Relaxed structures: Fm-3m CaSe(100) on I4/mcm SrS2(112)

6 cells of CaSe(100) on 2 of SrS2(112), with [001] along [11-1]; the film is strained by −2.7% and −2.8% in the plane and +1.0% along its normal. The learned potential PET-MAD placed the film on the substrate, for up to three pairs of terminations. DFT then relaxed up to 6 Å on each side of the interface, with the rest of the substrate held and the rest of the film rigid, and the same atoms of each slab alone.

The interface (42 Ca, 56 S, 42 Se and 28 Sr atoms), relaxed in r2SCAN+rVV10:
168
Lattice="5.7617 0 0 0 17.2615 0 0 0 53.76" pbc="T T F"
S 4.644 6.473 7.237
S 4.644 15.104 7.237
S 3.701 1.102 7.96
S 3.706 3.219 7.96
S 3.701 9.733 7.96
S 3.706 11.85 7.96
Sr 0.785 4.351 8.054
Sr 0.781 8.599 8.055
Sr 0.785 12.982 8.054
Sr 0.781 17.229 8.055
S 3.04 6.478 8.601
S 3.04 15.109 8.601
S 1.259 2.158 10.133
S 1.259 10.789 10.133
Sr 3.385 0.006 10.817
Sr 3.382 4.313 10.816
S 0.512 5.419 10.84
S 0.517 7.526 10.839
Sr 3.385 8.637 10.817
Sr 3.382 12.944 10.816
S 0.512 14.05 10.84
S 0.517 16.156 10.839
S 5.45 2.159 11.546
S 5.45 10.79 11.546
S 3.808 6.473 12.994
S 3.808 15.104 12.994
Sr 0.14 0 13.69
S 3.021 1.106 13.69
S 3.021 3.209 13.69
Sr 0.14 4.315 13.69
Sr 0.14 8.631 13.69
S 3.021 9.737 13.69
S 3.021 11.84 13.69
Sr 0.14 12.946 13.69
S 2.234 6.473 14.387
S 2.234 15.104 14.387
S 0.576 2.158 15.853
S 0.576 10.788 15.853
Sr 2.67 0 16.55
Sr 2.67 4.315 16.55
S 5.551 5.422 16.55
S 5.551 7.524 16.55
Sr 2.67 8.631 16.55
Sr 2.67 12.946 16.55
S 5.551 14.053 16.55
S 5.551 16.155 16.55
S 4.763 2.158 17.246
S 4.763 10.788 17.246
S 3.106 6.473 18.712
S 3.106 15.104 18.712
Sr 5.199 0 19.409
S 2.319 1.106 19.409
S 2.319 3.209 19.409
Sr 5.199 4.315 19.409
Sr 5.199 8.631 19.409
S 2.319 9.737 19.409
S 2.319 11.84 19.409
Sr 5.199 12.946 19.409
S 1.531 6.473 20.105
S 1.531 15.104 20.105
S 5.67 2.154 21.548
S 5.623 10.785 21.585
S 4.838 7.521 22.249
S 4.837 14.05 22.249
Sr 1.978 4.324 22.252
S 4.847 5.412 22.258
Sr 1.951 8.628 22.307
Sr 1.951 12.942 22.307
S 4.848 16.158 22.257
Sr 1.98 17.247 22.251
S 4.085 2.155 22.936
S 4.051 10.785 22.998
S 2.393 6.412 24.434
S 2.394 15.152 24.434
Sr 4.561 0.066 25.076
S 1.654 1.096 25.07
S 1.655 3.206 25.07
Sr 4.561 4.238 25.077
Sr 4.51 8.586 25.1
Sr 4.511 12.978 25.101
S 1.579 9.722 25.16
S 1.582 11.842 25.159
S 0.721 6.537 25.723
S 0.722 15.029 25.723
Se 4.659 2.148 27.688
Ca 1.781 2.148 27.821
Ca 1.658 7.873 28.207
Ca 1.658 13.684 28.204
Se 4.54 7.904 28.28
Se 4.539 13.653 28.281
Se 1.87 4.94 28.669
Se 1.713 10.779 28.674
Se 1.87 16.617 28.669
Ca 4.733 4.998 28.766
Ca 4.593 10.779 28.803
Ca 4.733 16.559 28.765
Se 1.765 2.147 31.534
Se 1.733 7.888 31.483
Ca 4.615 7.898 31.533
Se 1.733 13.667 31.483
Ca 4.615 13.656 31.534
Ca 4.646 2.146 31.644
Ca 1.793 5.006 31.556
Se 4.674 5.01 31.587
Ca 1.736 10.777 31.56
Se 4.618 10.777 31.617
Ca 1.793 16.548 31.556
Se 4.674 16.544 31.587
Ca 1.758 2.146 34.537
Se 4.639 2.146 34.537
Se 1.758 5.023 34.537
Ca 4.639 5.023 34.537
Ca 1.758 7.9 34.537
Se 4.639 7.9 34.537
Se 1.758 10.777 34.537
Ca 4.639 10.777 34.537
Ca 1.758 13.654 34.537
Se 4.639 13.654 34.537
Se 1.758 16.531 34.537
Ca 4.639 16.531 34.537
Se 1.758 2.146 37.528
Ca 4.639 2.146 37.528
Ca 1.758 5.023 37.528
Se 4.639 5.023 37.528
Se 1.758 7.9 37.528
Ca 4.639 7.9 37.528
Ca 1.758 10.777 37.528
Se 4.639 10.777 37.528
Se 1.758 13.654 37.528
Ca 4.639 13.654 37.528
Ca 1.758 16.531 37.528
Se 4.639 16.531 37.528
Ca 1.758 2.146 40.519
Se 4.639 2.146 40.519
Se 1.758 5.023 40.519
Ca 4.639 5.023 40.519
Ca 1.758 7.9 40.519
Se 4.639 7.9 40.519
Se 1.758 10.777 40.519
Ca 4.639 10.777 40.519
Ca 1.758 13.654 40.519
Se 4.639 13.654 40.519
Se 1.758 16.531 40.519
Ca 4.639 16.531 40.519
Se 1.761 2.149 43.48
Ca 4.644 2.149 43.519
Ca 1.763 5.026 43.519
Se 4.642 5.026 43.48
Se 1.761 7.903 43.48
Ca 4.644 7.903 43.519
Ca 1.763 10.78 43.519
Se 4.642 10.78 43.48
Se 1.761 13.657 43.48
Ca 4.644 13.657 43.519
Ca 1.763 16.534 43.519
Se 4.642 16.534 43.48
Ca 1.762 2.15 46.401
Ca 4.643 5.027 46.401
Ca 1.762 7.903 46.401
Ca 4.643 10.78 46.401
Ca 1.762 13.657 46.401
Ca 4.643 16.534 46.401
Se 4.643 2.15 46.525
Se 1.762 5.027 46.525
Se 4.643 7.904 46.525
Se 1.762 10.781 46.525
Se 4.643 13.658 46.525
Se 1.762 16.535 46.525

The strained slab of Fm-3m CaSe(100) alone (42 Ca and 42 Se atoms), relaxed in r2SCAN+rVV10:
84
Lattice="5.7617 0 0 0 17.2615 0 0 0 32" pbc="T T F"
Se 4.645 2.145 7.007
Se 1.766 5.021 7.007
Se 4.647 7.899 7.009
Se 1.766 10.775 7.007
Se 4.645 13.652 7.007
Se 1.764 16.529 7.005
Ca 1.765 2.144 7.131
Ca 4.646 5.021 7.13
Ca 1.766 7.899 7.132
Ca 4.646 10.775 7.133
Ca 1.764 13.651 7.131
Ca 4.645 16.529 7.129
Se 1.765 2.143 10.048
Ca 4.646 2.143 10.004
Ca 1.765 5.019 10.005
Se 4.646 5.021 10.049
Se 1.765 7.898 10.05
Ca 4.646 7.896 10.006
Ca 1.765 10.774 10.004
Se 4.646 10.774 10.048
Se 1.765 13.652 10.048
Ca 4.646 13.651 10.004
Ca 1.765 16.527 10.004
Se 4.645 16.528 10.048
Ca 1.764 2.142 13.007
Se 4.645 2.142 13.007
Se 1.764 5.019 13.007
Ca 4.645 5.019 13.007
Ca 1.764 7.896 13.007
Se 4.645 7.896 13.007
Se 1.764 10.773 13.007
Ca 4.645 10.773 13.007
Ca 1.764 13.65 13.007
Se 4.645 13.65 13.007
Se 1.764 16.527 13.007
Ca 4.645 16.527 13.007
Se 1.764 2.142 15.998
Ca 4.645 2.142 15.998
Ca 1.764 5.019 15.998
Se 4.645 5.019 15.998
Se 1.764 7.896 15.998
Ca 4.645 7.896 15.998
Ca 1.764 10.773 15.998
Se 4.645 10.773 15.998
Se 1.764 13.65 15.998
Ca 4.645 13.65 15.998
Ca 1.764 16.527 15.998
Se 4.645 16.527 15.998
Ca 1.764 2.142 18.989
Se 4.645 2.142 18.989
Se 1.764 5.019 18.989
Ca 4.645 5.019 18.989
Ca 1.764 7.896 18.989
Se 4.645 7.896 18.989
Se 1.764 10.773 18.989
Ca 4.645 10.773 18.989
Ca 1.764 13.65 18.989
Se 4.645 13.65 18.989
Se 1.764 16.527 18.989
Ca 4.645 16.527 18.989
Se 1.766 2.145 21.95
Se 4.647 5.022 21.95
Se 1.766 7.899 21.95
Se 4.647 10.776 21.95
Se 1.766 13.652 21.95
Se 4.647 16.529 21.95
Ca 4.649 2.145 21.989
Ca 1.768 5.022 21.989
Ca 4.649 7.899 21.989
Ca 1.768 10.776 21.989
Ca 4.649 13.653 21.989
Ca 1.768 16.53 21.989
Ca 1.767 2.145 24.87
Ca 4.648 5.022 24.87
Ca 1.767 7.899 24.87
Ca 4.648 10.776 24.87
Ca 1.767 13.653 24.87
Ca 4.648 16.53 24.87
Se 4.649 2.146 24.995
Se 1.768 5.023 24.995
Se 4.649 7.9 24.995
Se 1.768 10.777 24.995
Se 4.649 13.653 24.995
Se 1.768 16.53 24.995
